Relaxed structures: I-42m Cu2CdSnTe4(101) on I-42m Zr3GeO8(101)

2 cells of Cu2CdSnTe4(101) on 3 of Zr3GeO8(101), with [010] along [11-1]; the film is strained by +2.3% and −0.9% in the plane and −0.8% along its normal. The learned potential PET-MAD placed the film on the substrate, for up to three pairs of terminations. DFT then relaxed up to 6 Å on each side of the interface, with the rest of the substrate held and the rest of the film rigid, and the same atoms of each slab alone.

The interface (8 Cd, 16 Cu, 12 Ge, 96 O, 8 Sn, 32 Te and 36 Zr atoms), relaxed in r2SCAN+rVV10:
208
Lattice="-2.5044 5.7962 0 -12.5221 -5.7962 0 0 0 53.76" pbc="T T F"
O -11.058 -4.272 7.015
O -8.553 1.524 7.015
O -3.545 1.524 7.015
O -11.574 -0.954 7.348
O -6.565 -0.954 7.348
O -4.061 4.842 7.348
Zr -12.232 -2.787 7.679
Zr -7.223 -2.787 7.679
Zr -4.718 3.009 7.679
O -13.842 -1.387 8.352
O -8.833 -1.387 8.352
O -3.824 -1.387 8.352
Zr -12.566 0.457 8.382
Zr -7.557 0.457 8.382
Zr -2.548 0.457 8.382
O -10.952 1.756 8.845
O -5.943 1.756 8.845
O -0.935 1.756 8.845
O -11.088 -2.951 9.306
O -8.583 2.845 9.306
O -3.574 2.845 9.306
Ge -9.916 -1.658 9.706
Ge -4.907 -1.658 9.706
Ge -2.403 4.138 9.706
O -11.044 -0.433 10.262
O -6.035 -0.433 10.262
O -1.027 -0.433 10.262
O -13.5 0.383 10.272
O -8.491 0.383 10.272
O -3.483 0.383 10.272
Zr -12.533 -4.151 10.784
Zr -10.029 1.646 10.784
Zr -5.02 1.646 10.784
O -13.91 -2.191 11.036
O -8.901 -2.191 11.036
O -6.397 3.605 11.036
O -11.559 -2.633 11.813
O -6.55 -2.633 11.813
O -4.046 3.163 11.813
Zr -12.507 -0.692 11.94
Zr -7.498 -0.692 11.94
Zr -2.49 -0.692 11.94
O -11.539 1.228 12.091
O -6.53 1.228 12.091
O -1.521 1.228 12.091
O -11.453 -5.027 12.816
O -8.949 0.769 12.816
O -3.94 0.769 12.816
Zr -10.018 -3.054 13.056
Zr -7.513 2.743 13.056
Zr -2.504 2.743 13.056
O -13.508 -1.77 13.534
O -8.499 -1.77 13.534
O -5.994 4.027 13.534
O -11.087 -0.921 13.626
O -6.078 -0.921 13.626
O -3.573 4.875 13.626
Ge -12.522 -5.411 14.185
Ge -10.018 0.386 14.185
Ge -5.009 0.386 14.185
O -11.087 1.692 14.745
O -6.078 1.692 14.745
O -1.069 1.692 14.745
O -11.003 -3.256 14.837
O -8.499 2.541 14.837
O -3.49 2.541 14.837
Zr -12.522 -1.971 15.315
Zr -7.513 -1.971 15.315
Zr -5.009 3.825 15.315
O -13.957 0.002 15.554
O -8.949 0.002 15.554
O -3.94 0.002 15.554
O -11.537 -0.457 16.273
O -6.528 -0.457 16.273
O -1.519 -0.457 16.273
Zr -10.018 -4.329 16.444
Zr -7.513 1.468 16.444
Zr -2.504 1.468 16.444
O -9.032 -2.404 16.615
O -6.528 3.392 16.615
O -1.519 3.392 16.615
O -11.453 -2.863 17.334
O -6.444 -2.863 17.334
O -3.94 2.933 17.334
Zr -10.018 -0.889 17.573
Zr -5.009 -0.889 17.573
Zr -2.504 4.907 17.573
O -13.508 0.395 18.051
O -8.499 0.395 18.051
O -3.49 0.395 18.051
O -11.087 1.243 18.143
O -6.078 1.243 18.143
O -1.069 1.243 18.143
Ge -12.522 -3.246 18.703
Ge -7.513 -3.246 18.703
Ge -5.009 2.55 18.703
O -8.597 -1.958 19.26
O -13.589 -1.949 19.284
O -6.081 3.845 19.25
O -11.016 -1.059 19.367
O -6.014 -1.083 19.36
O -3.491 4.738 19.378
Zr -12.556 0.227 19.848
Zr -7.51 0.229 19.837
Zr -2.507 0.247 19.838
O -11.38 -3.647 19.983
O -8.918 2.129 20.011
O -3.862 2.166 20.005
O -6.485 1.722 20.831
O -9.03 -4.071 20.871
Zr -10.054 -2.158 20.936
Zr -5.024 -2.163 20.941
O -1.499 1.736 20.917
Zr -2.527 3.654 20.971
O -9.014 -0.283 21.131
O -4.015 -0.27 21.088
O -14.059 -0.235 21.167
O -11.469 -0.704 21.875
O -6.434 -0.73 21.916
O -3.925 5.119 21.922
Zr -10.028 1.153 22.102
Zr -5.014 1.162 22.174
Zr -12.581 -4.643 22.256
O -8.572 2.481 22.413
O -11.168 -3.214 22.462
O -3.667 2.686 22.517
O -6.325 3.581 22.842
O -13.757 -2.283 22.898
O -8.736 -2.297 22.856
Ge -12.464 -1.107 23.317
Ge -2.525 -1.086 23.259
Ge -7.411 -1.136 23.368
O -3.36 0.426 23.61
O -8.397 0.275 23.846
O -13.335 0.389 23.751
O -5.902 1.239 23.919
O -10.812 1.179 24
Zr -10.014 -3.49 24.113
Zr -7.572 2.262 24.147
O -0.891 1.163 24.159
Zr -2.648 2.322 24.228
O -11.222 -1.617 24.492
O -6.412 -1.881 24.566
O -4.054 4.176 24.643
Sn -10.223 -0.005 25.738
Sn -0.9 -0.038 26.027
Te -13.776 -1.981 26.413
Te -3.663 0.949 26.729
Te -9.731 -3.785 26.969
Te -8.186 2.427 26.991
Cu -4.937 -0.977 27.847
Cu -12.794 -0.264 28.12
Te -7.03 0.385 28.565
Cd -3.251 3.149 28.672
Te -12.636 -5.456 28.86
Cd -8.508 -2.045 28.948
Te -11.26 -1.528 29.69
Te -6.06 4.036 29.832
Cu -12.339 -3.662 30.604
Cu -7.357 1.98 30.58
Te -7.229 -3.185 31.288
Te -2.221 2.611 31.288
Sn -11.129 0.233 31.843
Sn -3.616 0.233 31.843
Te -11.309 -5.098 32.456
Te -6.3 0.698 32.456
Cu -7.4 -1.508 33.238
Cu -2.391 4.288 33.238
Te -9.751 -0.83 34.026
Te -2.237 -0.83 34.026
Cd -11.142 -3.244 34.593
Cd -6.134 2.552 34.593
Te -6.339 -2.755 35.224
Te -1.33 3.041 35.224
Cu -9.902 0.813 36.002
Cu -2.389 0.813 36.002
Te -9.759 -4.356 36.795
Te -4.75 1.44 36.795
Sn -13.659 -0.938 37.35
Sn -6.145 -0.938 37.35
Te -8.829 -0.473 37.963
Te -1.316 -0.473 37.963
Cu -9.929 -2.679 38.745
Cu -4.921 3.118 38.745
Te -12.28 -2.001 39.533
Te -4.767 -2.001 39.533
Cd -8.663 1.381 40.1
Cd -1.15 1.381 40.1
Te -8.868 -3.926 40.731
Te -3.859 1.87 40.731
Cu -12.431 -0.358 41.51
Cu -4.918 -0.358 41.51
Te -12.284 -5.531 42.28
Te -7.276 0.265 42.28
Sn -8.682 -2.084 42.855
Sn -3.673 3.712 42.855
Te -11.387 -1.688 43.494
Te -3.874 -1.688 43.494
Cu -12.299 -4.016 44.379
Cu -7.29 1.78 44.379
Te -7.29 -3.361 44.91
Te -2.281 2.435 44.91
Cd -11.933 0.519 45.184
Cd -4.419 0.519 45.184
Cu -7.138 -1.128 45.926
Cu -2.129 4.669 45.926
Te -11.584 -4.719 46.749
Te -6.575 1.077 46.749

The strained slab of I-42m Cu2CdSnTe4(101) alone (8 Cd, 16 Cu, 8 Sn and 32 Te atoms), relaxed in r2SCAN+rVV10:
64
Lattice="-2.5044 5.7962 0 -12.5221 -5.7962 0 0 0 34.56" pbc="T T F"
Te -11.925 -2.06 6.852
Te -6.916 3.737 6.851
Te -8.73 -3.822 7.717
Te -3.722 1.974 7.718
Sn -8.483 1.851 7.876
Sn -0.97 1.852 7.879
Cu -12.172 -0.222 8.668
Cu -4.661 -0.222 8.668
Te -14.572 0.206 9.556
Te -7.06 0.207 9.556
Cd -8.575 -2.175 10.037
Cd -3.567 3.622 10.038
Te -11.243 -1.564 10.691
Te -3.731 -1.564 10.691
Cu -12.284 -3.835 11.447
Cu -7.274 1.962 11.448
Te -7.139 -3.194 12.272
Te -2.13 2.602 12.272
Sn -11.038 0.224 12.827
Sn -3.525 0.224 12.827
Te -11.218 -5.107 13.44
Te -6.209 0.689 13.44
Cu -7.309 -1.517 14.222
Cu -2.3 4.279 14.222
Te -9.66 -0.839 15.011
Te -2.147 -0.839 15.011
Cd -11.052 -3.254 15.578
Cd -6.043 2.543 15.578
Te -13.761 -2.765 16.209
Te -6.248 -2.765 16.209
Cu -9.811 0.804 16.987
Cu -2.298 0.804 16.987
Te -9.668 -4.365 17.779
Te -4.659 1.431 17.779
Sn -13.568 -0.947 18.335
Sn -6.054 -0.947 18.335
Te -8.738 -0.482 18.948
Te -1.225 -0.482 18.948
Cu -9.839 -2.688 19.73
Cu -4.83 3.108 19.73
Te -12.189 -2.01 20.518
Te -4.676 -2.01 20.518
Cd -8.572 1.372 21.085
Cd -1.059 1.372 21.085
Te -8.777 -3.936 21.716
Te -3.768 1.861 21.716
Cu -12.34 -0.367 22.494
Cu -4.827 -0.367 22.494
Te -12.194 -5.54 23.265
Te -7.185 0.256 23.265
Sn -8.591 -2.093 23.839
Sn -3.582 3.703 23.839
Te -11.296 -1.697 24.479
Te -3.783 -1.697 24.479
Cu -12.208 -4.025 25.363
Cu -7.199 1.771 25.363
Te -9.704 2.426 25.895
Te -2.19 2.426 25.895
Cd -11.842 0.51 26.169
Cd -4.329 0.51 26.169
Cu -7.047 -1.137 26.91
Cu -2.038 4.659 26.91
Te -11.493 -4.728 27.733
Te -6.484 1.068 27.733

The interface (8 Cd, 16 Cu, 12 Ge, 96 O, 8 Sn, 32 Te and 36 Zr atoms), relaxed in r2SCAN+rVV10:
208
Lattice="-2.5044 5.7962 0 -12.5221 -5.7962 0 0 0 53.76" pbc="T T F"
O -11.058 -4.272 6.999
O -8.553 1.524 6.999
O -3.545 1.524 6.999
O -11.574 -0.954 7.333
O -6.565 -0.954 7.333
O -4.061 4.842 7.333
Zr -12.232 -2.787 7.663
Zr -7.223 -2.787 7.663
Zr -4.718 3.009 7.663
O -13.842 -1.387 8.336
O -8.833 -1.387 8.336
O -3.824 -1.387 8.336
Zr -12.566 0.457 8.366
Zr -7.557 0.457 8.366
Zr -2.548 0.457 8.366
O -10.952 1.756 8.829
O -5.943 1.756 8.829
O -0.935 1.756 8.829
O -11.088 -2.951 9.29
O -8.583 2.845 9.29
O -3.574 2.845 9.29
Ge -9.916 -1.658 9.69
Ge -4.907 -1.658 9.69
Ge -2.403 4.138 9.69
O -11.044 -0.433 10.246
O -6.035 -0.433 10.246
O -1.027 -0.433 10.246
O -13.5 0.383 10.257
O -8.491 0.383 10.257
O -3.483 0.383 10.257
Zr -12.533 -4.151 10.768
Zr -10.029 1.646 10.768
Zr -5.02 1.646 10.768
O -13.91 -2.191 11.02
O -8.901 -2.191 11.02
O -6.397 3.605 11.02
O -11.559 -2.633 11.797
O -6.55 -2.633 11.797
O -4.046 3.163 11.797
Zr -12.507 -0.692 11.924
Zr -7.498 -0.692 11.924
Zr -2.49 -0.692 11.924
O -11.539 1.228 12.076
O -6.53 1.228 12.076
O -1.521 1.228 12.076
O -11.453 -5.027 12.801
O -8.949 0.769 12.801
O -3.94 0.769 12.801
Zr -10.018 -3.054 13.04
Zr -7.513 2.743 13.04
Zr -2.504 2.743 13.04
O -13.508 -1.77 13.518
O -8.499 -1.77 13.518
O -5.994 4.027 13.518
O -11.087 -0.921 13.61
O -6.078 -0.921 13.61
O -3.573 4.875 13.61
Ge -12.522 -5.411 14.17
Ge -10.018 0.386 14.17
Ge -5.009 0.386 14.17
O -11.087 1.692 14.729
O -6.078 1.692 14.729
O -1.069 1.692 14.729
O -11.003 -3.256 14.821
O -8.499 2.541 14.821
O -3.49 2.541 14.821
Zr -12.522 -1.971 15.299
Zr -7.513 -1.971 15.299
Zr -5.009 3.825 15.299
O -13.957 0.002 15.539
O -8.949 0.002 15.539
O -3.94 0.002 15.539
O -11.537 -0.457 16.258
O -6.528 -0.457 16.258
O -1.519 -0.457 16.258
Zr -10.018 -4.329 16.428
Zr -7.513 1.468 16.428
Zr -2.504 1.468 16.428
O -9.032 -2.404 16.599
O -6.528 3.392 16.599
O -1.519 3.392 16.599
O -11.453 -2.863 17.318
O -6.444 -2.863 17.318
O -3.94 2.933 17.318
Zr -10.018 -0.889 17.557
Zr -5.009 -0.889 17.557
Zr -2.504 4.907 17.557
O -13.508 0.395 18.035
O -8.499 0.395 18.035
O -3.49 0.395 18.035
O -11.087 1.243 18.128
O -6.078 1.243 18.128
O -1.069 1.243 18.128
Ge -12.522 -3.246 18.687
Ge -7.513 -3.246 18.687
Ge -5.009 2.55 18.687
O -13.581 -1.936 19.248
O -8.586 -1.947 19.235
O -6.088 3.835 19.252
O -3.491 4.735 19.346
O -10.995 -1.053 19.361
O -6.005 -1.084 19.363
Zr -12.563 0.21 19.821
Zr -7.513 0.209 19.814
Zr -2.5 0.251 19.836
O -11.395 -3.642 19.981
O -8.924 2.137 20.019
O -3.87 2.161 19.981
O -9.033 -4.068 20.799
O -6.497 1.696 20.831
Zr -10.046 -2.158 20.93
O -1.483 1.752 20.852
Zr -2.515 3.662 20.948
Zr -4.992 -2.164 20.952
O -14.042 -0.248 21.133
O -4.037 -0.249 21.074
O -8.967 -0.313 21.158
O -11.463 -0.765 21.87
O -3.952 5.107 21.852
O -6.394 -0.734 21.971
Zr -10.061 1.149 22.026
Zr -12.548 -4.607 22.185
Zr -5.018 1.172 22.162
O -3.61 2.586 22.437
O -11.058 -3.245 22.456
O -8.541 2.445 22.472
O -6.251 3.531 22.806
O -8.662 -2.301 22.922
O -13.743 -2.238 22.887
Ge -2.452 -1.1 23.28
Ge -12.419 -1.097 23.37
Ge -7.375 -1.144 23.408
O -3.438 0.336 23.667
O -10.963 1.028 23.728
O -13.386 0.334 23.832
O -8.292 0.257 24.017
O -0.908 1.199 23.956
O -5.86 1.316 24.029
Zr -9.988 -3.59 24.137
Zr -7.611 2.267 24.177
Zr -2.581 2.33 24.16
O -6.141 -1.698 24.574
O -3.904 4.122 24.554
O -11.446 -1.832 24.669
Cd -5.044 0.06 25.76
Cu -0.99 0.171 25.764
Cu -8.745 0.567 26.147
Te -8.176 -3.751 26.523
Cd -11.599 -0.697 26.712
Te -2.942 1.453 26.854
Te -14.354 -0.461 27.516
Te -7.028 -0.278 27.731
Cu -3.146 3.394 28.615
Cu -8.103 -2.444 28.678
Te -5.57 4.094 28.936
Te -10.518 -1.829 29.103
Sn -11.812 -4.302 29.627
Sn -6.728 1.731 29.738
Te -9.433 1.978 30.414
Te -1.942 1.994 30.399
Cu -10.598 -0.189 31.09
Cu -3.085 -0.189 31.09
Te -12.949 0.489 31.878
Te -5.436 0.489 31.878
Cd -6.827 -1.926 32.445
Cd -1.819 3.87 32.445
Te -9.537 -1.437 33.076
Te -4.528 4.359 33.076
Cu -10.596 -3.665 33.854
Cu -5.587 2.131 33.854
Te -12.957 -3.037 34.647
Te -7.948 2.759 34.647
Sn -9.343 0.381 35.202
Sn -1.83 0.381 35.202
Te -12.027 0.846 35.815
Te -4.514 0.846 35.815
Cu -13.128 -1.36 36.597
Cu -5.614 -1.36 36.597
Te -7.965 -0.682 37.385
Te -2.956 5.114 37.385
Cd -9.357 -3.097 37.952
Cd -4.348 2.7 37.952
Te -12.066 -2.608 38.583
Te -7.057 3.188 38.583
Cu -8.116 0.961 39.362
Cu -0.603 0.961 39.362
Te -10.477 1.588 40.154
Te -2.964 1.588 40.154
Sn -11.873 -0.79 40.709
Sn -4.359 -0.79 40.709
Te -14.557 -0.325 41.322
Te -7.043 -0.325 41.322
Cu -8.14 -2.534 42.135
Cu -3.131 3.262 42.135
Te -10.511 -1.833 42.903
Te -5.502 3.963 42.903
Cd -11.787 -4.291 43.501
Cd -6.778 1.505 43.501
Te -9.548 1.896 44.05
Te -2.035 1.896 44.05
Cu -10.805 -0.237 44.921
Cu -3.291 -0.237 44.921
Sn -7.26 -1.685 45.679
Sn -2.251 4.111 45.679
Te -13.095 0.496 45.889
Te -5.581 0.496 45.889
Te -9.683 -1.679 46.776
Te -4.674 4.118 46.776

The strained slab of I-42m Cu2CdSnTe4(101) alone (8 Cd, 16 Cu, 8 Sn and 32 Te atoms), relaxed in r2SCAN+rVV10:
64
Lattice="-2.5044 5.7962 0 -12.5221 -5.7962 0 0 0 34.56" pbc="T T F"
Te -10.565 2.052 6.822
Te -3.052 2.052 6.822
Cu -8.595 0.953 7.677
Cu -1.081 0.953 7.677
Cd -11.485 -0.026 8.308
Cd -3.972 -0.026 8.308
Te -14.331 -0.401 8.669
Te -6.818 -0.401 8.669
Cu -7.972 -2.749 9.182
Cu -2.964 3.047 9.182
Te -10.304 -1.886 10.077
Te -5.295 3.91 10.077
Sn -11.783 -4.233 10.681
Sn -6.774 1.563 10.681
Te -9.457 2.002 11.292
Te -1.944 2.001 11.292
Cu -10.526 -0.205 12.059
Cu -3.012 -0.205 12.059
Te -12.876 0.474 12.847
Te -5.363 0.474 12.847
Cd -6.755 -1.941 13.414
Cd -1.746 3.855 13.414
Te -9.464 -1.452 14.045
Te -4.455 4.344 14.045
Cu -10.523 -3.68 14.823
Cu -5.514 2.116 14.823
Te -12.884 -3.053 15.616
Te -7.876 2.744 15.616
Sn -9.271 0.365 16.171
Sn -1.758 0.365 16.171
Te -11.955 0.831 16.784
Te -4.441 0.831 16.784
Cu -13.055 -1.375 17.566
Cu -5.542 -1.375 17.566
Te -7.893 -0.697 18.354
Te -2.884 5.099 18.354
Cd -9.284 -3.112 18.921
Cd -4.275 2.684 18.921
Te -11.994 -2.623 19.552
Te -6.985 3.173 19.552
Cu -8.044 0.945 20.33
Cu -0.53 0.945 20.33
Te -10.405 1.573 21.123
Te -2.892 1.573 21.123
Sn -11.8 -0.805 21.678
Sn -4.287 -0.805 21.678
Te -14.484 -0.34 22.291
Te -6.971 -0.34 22.291
Cu -8.067 -2.549 23.104
Cu -3.058 3.247 23.104
Te -10.438 -1.848 23.872
Te -5.429 3.948 23.872
Cd -11.714 -4.307 24.469
Cd -6.705 1.49 24.469
Te -9.475 1.881 25.019
Te -1.962 1.881 25.019
Cu -10.732 -0.252 25.889
Cu -3.219 -0.252 25.889
Sn -7.187 -1.7 26.647
Sn -2.178 4.096 26.647
Te -13.022 0.481 26.857
Te -5.509 0.481 26.857
Te -9.61 -1.694 27.745
Te -4.602 4.102 27.745

The interface (8 Cd, 16 Cu, 12 Ge, 96 O, 8 Sn, 32 Te and 36 Zr atoms), relaxed in r2SCAN+rVV10:
208
Lattice="-2.5044 5.7962 0 -12.5221 -5.7962 0 0 0 53.76" pbc="T T F"
O -14.022 -0.869 6.953
O -9.013 -0.869 6.953
O -4.004 -0.869 6.953
Zr -12.691 0.657 7.541
Zr -7.682 0.657 7.541
Zr -2.673 0.657 7.541
O -10.977 1.69 7.511
O -5.968 1.69 7.511
O -0.959 1.69 7.511
O -10.918 -3.159 7.724
O -8.414 2.637 7.724
O -3.405 2.637 7.724
Ge -10.004 -1.688 8.157
Ge -4.996 -1.688 8.157
Ge -2.491 4.108 8.157
O -11.368 -0.617 8.671
O -6.359 -0.617 8.671
O -1.35 -0.617 8.671
O -13.651 0.505 9.228
O -8.642 0.505 9.228
O -3.633 0.505 9.228
Zr -12.635 -3.873 9.291
Zr -10.13 1.923 9.291
Zr -5.121 1.923 9.291
O -13.947 -2.076 9.562
O -8.938 -2.076 9.562
O -6.434 3.72 9.562
O -11.533 -2.57 10.451
O -6.524 -2.57 10.451
O -4.02 3.226 10.451
Zr -12.533 -0.675 10.673
Zr -7.524 -0.675 10.673
Zr -2.515 -0.675 10.673
O -11.466 1.243 10.695
O -6.457 1.243 10.695
O -1.448 1.243 10.695
O -11.297 -5.012 11.682
O -8.793 0.784 11.682
O -3.784 0.784 11.682
Zr -10.052 -3.097 11.76
Zr -7.547 2.7 11.76
Zr -2.538 2.7 11.76
O -13.508 -1.77 12.237
O -8.499 -1.77 12.237
O -5.994 4.027 12.237
O -11.087 -0.921 12.329
O -6.078 -0.921 12.329
O -3.573 4.875 12.329
Ge -12.522 -5.411 12.889
Ge -10.018 0.386 12.889
Ge -5.009 0.386 12.889
O -11.087 1.692 13.448
O -6.078 1.692 13.448
O -1.069 1.692 13.448
O -11.003 -3.256 13.54
O -8.499 2.541 13.54
O -3.49 2.541 13.54
Zr -12.522 -1.971 14.018
Zr -7.513 -1.971 14.018
Zr -5.009 3.825 14.018
O -13.957 0.002 14.257
O -8.949 0.002 14.257
O -3.94 0.002 14.257
O -11.537 -0.457 14.976
O -6.528 -0.457 14.976
O -1.519 -0.457 14.976
Zr -10.018 -4.329 15.147
Zr -7.513 1.468 15.147
Zr -2.504 1.468 15.147
O -9.032 -2.404 15.318
O -6.528 3.392 15.318
O -1.519 3.392 15.318
O -11.453 -2.863 16.037
O -6.444 -2.863 16.037
O -3.94 2.933 16.037
Zr -10.018 -0.889 16.276
Zr -5.009 -0.889 16.276
Zr -2.504 4.907 16.276
O -13.508 0.395 16.754
O -8.499 0.395 16.754
O -3.49 0.395 16.754
O -11.087 1.243 16.846
O -6.078 1.243 16.846
O -1.069 1.243 16.846
Ge -12.522 -3.246 17.406
Ge -7.513 -3.246 17.406
Ge -5.009 2.55 17.406
O -13.591 -1.94 17.965
O -8.582 -1.94 17.965
O -6.078 3.857 17.965
O -11.003 -1.091 18.057
O -5.994 -1.091 18.057
O -3.49 4.705 18.057
Zr -12.522 0.193 18.535
Zr -7.513 0.193 18.535
Zr -2.504 0.193 18.535
O -11.453 -3.629 18.775
O -8.949 2.167 18.775
O -3.94 2.167 18.775
O -9.026 -4.101 19.497
O -6.526 1.708 19.489
O -1.51 1.704 19.514
Zr -10.008 -2.176 19.656
Zr -5.01 -2.164 19.651
Zr -2.485 3.626 19.657
O -14.049 -0.235 19.817
O -9.056 -0.229 19.788
O -4.037 -0.232 19.8
O -6.422 -0.681 20.545
O -3.908 5.123 20.534
O -11.427 -0.695 20.564
Zr -10.02 1.278 20.82
Zr -5.03 1.275 20.796
Zr -12.54 -4.536 20.856
O -10.992 -3.28 21.29
O -8.55 -2.414 21.335
O -3.491 2.547 21.289
O -8.495 2.565 21.277
O -6.041 3.372 21.338
O -13.573 -2.426 21.395
Ge -12.469 -1.145 21.911
Ge -7.457 -1.145 21.906
Ge -4.917 4.61 21.876
O -3.535 0.116 22.342
O -8.578 0.162 22.328
O -13.651 0.081 22.391
O -10.982 1.131 22.707
O -5.974 1.114 22.669
O -0.95 1.183 22.789
Zr -10.048 -3.343 23.136
Zr -7.532 2.462 23.118
Zr -2.558 2.496 23.149
O -11.377 -1.517 23.242
O -6.324 -1.473 23.219
O -3.744 4.333 23.15
Zr -4.779 -0.116 23.92
Zr -9.837 -0.134 23.986
O -9.025 -1.943 24.083
Zr -14.892 -0.084 24.095
O -6.549 3.869 24.166
O -3.859 1.685 24.388
O -1.667 3.833 24.51
O -11.129 -4.318 24.589
O -8.536 1.523 24.552
Cu -12.436 1.106 26.045
Cu -3.997 1.424 26.337
Te -1.848 0.083 26.38
Cd -13.681 -2.935 26.592
Cd -8.701 2.114 26.742
Te -10.436 -0.067 26.778
Te -5.947 2.193 27.612
Te -11.128 -3.427 27.896
Cu -4.747 4.364 28.477
Cu -9.763 -1.515 28.85
Te -7.325 -2.123 29.024
Te -2.389 3.658 29.106
Sn -13.653 0.289 29.74
Sn -6.051 0.297 29.74
Te -3.361 -0.129 30.356
Te -10.971 -0.057 30.525
Cu -9.785 2.078 31.144
Cu -2.271 2.078 31.144
Te -12.443 -4.396 31.933
Te -7.434 1.4 31.933
Cd -11.051 -1.981 32.5
Cd -6.042 3.815 32.5
Te -8.341 -2.47 33.131
Te -3.333 3.326 33.131
Cu -14.796 -0.242 33.909
Cu -7.283 -0.242 33.909
Te -12.435 -0.87 34.702
Te -4.921 -0.87 34.702
Sn -11.04 1.508 35.257
Sn -3.526 1.508 35.257
Te -8.356 1.043 35.87
Te -0.842 1.043 35.87
Cu -12.264 -2.547 36.652
Cu -7.255 3.249 36.652
Te -9.913 -3.225 37.44
Te -4.904 2.571 37.44
Cd -8.522 -0.811 38.007
Cd -3.513 4.986 38.007
Te -13.325 -1.299 38.638
Te -5.812 -1.299 38.638
Cu -12.267 0.928 39.416
Cu -4.753 0.928 39.416
Te -9.905 0.301 40.209
Te -2.392 0.301 40.209
Sn -13.519 -3.117 40.764
Sn -8.51 2.679 40.764
Te -10.835 -3.582 41.377
Te -5.826 2.214 41.377
Cu -9.739 -1.373 42.189
Cu -4.73 4.423 42.189
Te -7.368 -2.074 42.958
Te -2.359 3.722 42.958
Cd -13.605 0.384 43.555
Cd -6.092 0.384 43.555
Te -10.835 -0.007 44.105
Te -3.322 -0.007 44.105
Cu -9.578 2.126 44.975
Cu -2.065 2.126 44.975
Sn -10.619 -2.222 45.733
Sn -5.61 3.574 45.733
Te -12.297 -4.403 45.943
Te -7.288 1.393 45.943
Te -8.195 -2.229 46.831
Te -3.187 3.568 46.831
